Relaxed surfaces of ScMg3 (Pm-3m)

Miller indices refer to the conventional cell with roughly a = 4.5 Å. A slab's termination, or an adsorbate's site, needn't be the most stable one. Unless it was free, the lattice is the bulk crystal's, which may come from another functional.

A (111) slab (18 Mg and 6 Sc atoms), relaxed in r2SCAN:
24
Lattice="6.3734 0 0 3.1867 5.5196 0 0 0 27.9097" pbc="T T F"
Mg 3.187 0.045 7.412
Mg 1.632 2.737 7.412
Mg 4.741 2.737 7.412
Sc 0 0 7.601
Sc 6.373 3.68 9.901
Mg 1.608 0.928 10.081
Mg 4.766 0.928 10.081
Mg 3.187 3.663 10.081
Mg 6.373 1.861 12.62
Mg 4.799 4.589 12.62
Mg 7.948 4.589 12.62
Sc 3.187 1.84 12.75
Sc 0 0 15.159
Mg 4.799 2.77 15.29
Mg 7.948 2.77 15.29
Mg 6.373 5.498 15.29
Mg 1.579 0.912 17.828
Mg 4.794 0.912 17.828
Mg 3.187 3.696 17.828
Sc 6.373 3.68 18.009
Sc 3.187 1.84 20.309
Mg 6.373 1.795 20.498
Mg 4.741 4.622 20.498
Mg 8.005 4.622 20.498

A (100) slab (9 Mg and 3 Sc atoms), relaxed in r2SCAN with the first 4 atoms held:
12
Lattice="4.5067 0 0 0 4.5067 0 0 0 26.1667" pbc="T T F"
Sc 0 0 11.957
Mg 2.253 2.253 11.957
Mg 2.253 0 14.21
Mg 0 2.253 14.21
Sc 0 0 7.535
Mg 2.253 2.253 7.567
Mg 2.253 0 9.727
Mg 0 2.253 9.727
Mg 2.253 2.253 16.439
Sc 0 0 16.456
Mg 2.253 0 18.602
Mg 0 2.253 18.602

A (211) slab (42 Mg and 14 Sc atoms), relaxed in r2SCAN:
56
Lattice="6.3734 0 0 0 15.6117 0 0 0 27.779" pbc="T T F"
Mg 3.187 0.221 7.661
Sc 0 15.575 7.735
Mg 1.579 2.664 8.368
Mg 4.794 2.664 8.368
Mg 1.614 10.578 8.454
Mg 4.759 10.578 8.454
Sc 3.187 5.231 9.311
Mg 0 5.272 9.275
Sc 3.187 13.153 9.326
Mg 0 13.068 9.442
Mg 1.571 7.86 10.084
Mg 4.802 7.86 10.084
Mg 1.579 0.03 10.337
Mg 4.794 0.03 10.337
Sc 0 2.633 11.098
Mg 3.187 2.628 11.122
Sc 0 10.439 11.131
Mg 3.187 10.466 11.132
Mg 1.597 5.226 11.993
Mg 4.776 5.226 11.993
Mg 1.6 13.016 12.134
Mg 4.773 13.016 12.134
Mg 0 7.818 12.891
Sc 3.187 7.831 12.855
Mg 0 0.001 13.05
Sc 3.187 0.003 13.049
Mg 1.593 2.602 13.889
Mg 4.78 2.602 13.889
Mg 1.593 10.408 13.889
Mg 4.78 10.408 13.889
Sc 0 5.201 14.73
Mg 3.187 5.203 14.729
Sc 0 12.985 14.924
Mg 3.187 12.997 14.888
Mg 1.586 7.799 15.645
Mg 4.787 7.799 15.645
Mg 1.59 15.59 15.786
Mg 4.784 15.59 15.786
Mg 0 10.349 16.647
Sc 3.187 10.376 16.647
Mg 0 2.576 16.657
Sc 3.187 2.571 16.681
Mg 1.608 5.174 17.442
Mg 4.766 5.174 17.442
Mg 1.616 12.955 17.695
Mg 4.758 12.955 17.695
Mg 3.187 7.748 18.337
Sc 0 7.663 18.453
Mg 3.187 15.544 18.504
Sc 0 15.584 18.468
Mg 1.572 10.238 19.325
Mg 4.801 10.238 19.325
Mg 1.607 2.54 19.411
Mg 4.766 2.54 19.411
Sc 3.187 5.24 20.044
Mg 0 4.983 20.118

A (110) slab (30 Mg and 10 Sc atoms), relaxed in r2SCAN:
40
Lattice="6.3734 0 0 0 9.0134 0 0 0 30.8336" pbc="T T F"
Mg 1.587 6.76 7.57
Mg 4.786 6.76 7.57
Mg 3.187 0.026 8.991
Mg 3.187 4.481 8.991
Sc 0 0.06 9.068
Sc 0 4.446 9.068
Mg 1.591 2.253 10.627
Mg 4.782 2.253 10.627
Mg 1.565 6.76 10.637
Mg 4.809 6.76 10.637
Mg 0 0.01 12.243
Mg 0 4.497 12.243
Sc 3.187 4.519 12.204
Sc 3.187 9.001 12.204
Mg 1.597 2.253 13.818
Mg 4.776 2.253 13.818
Mg 1.595 6.76 13.828
Mg 4.778 6.76 13.828
Sc 0 0 15.417
Mg 3.187 0 15.417
Sc 0 4.507 15.417
Mg 3.187 4.507 15.417
Mg 1.595 2.253 17.005
Mg 4.778 2.253 17.005
Mg 1.597 6.76 17.016
Mg 4.776 6.76 17.016
Sc 3.187 0.012 18.629
Mg 0 4.517 18.591
Sc 3.187 4.494 18.629
Mg 0 9.004 18.591
Mg 1.565 2.253 20.197
Mg 4.809 2.253 20.197
Mg 1.591 6.76 20.206
Mg 4.782 6.76 20.206
Mg 3.187 4.532 21.843
Sc 0 4.567 21.766
Sc 0 8.953 21.766
Mg 3.187 8.988 21.843
Mg 1.587 2.253 23.264
Mg 4.786 2.253 23.264
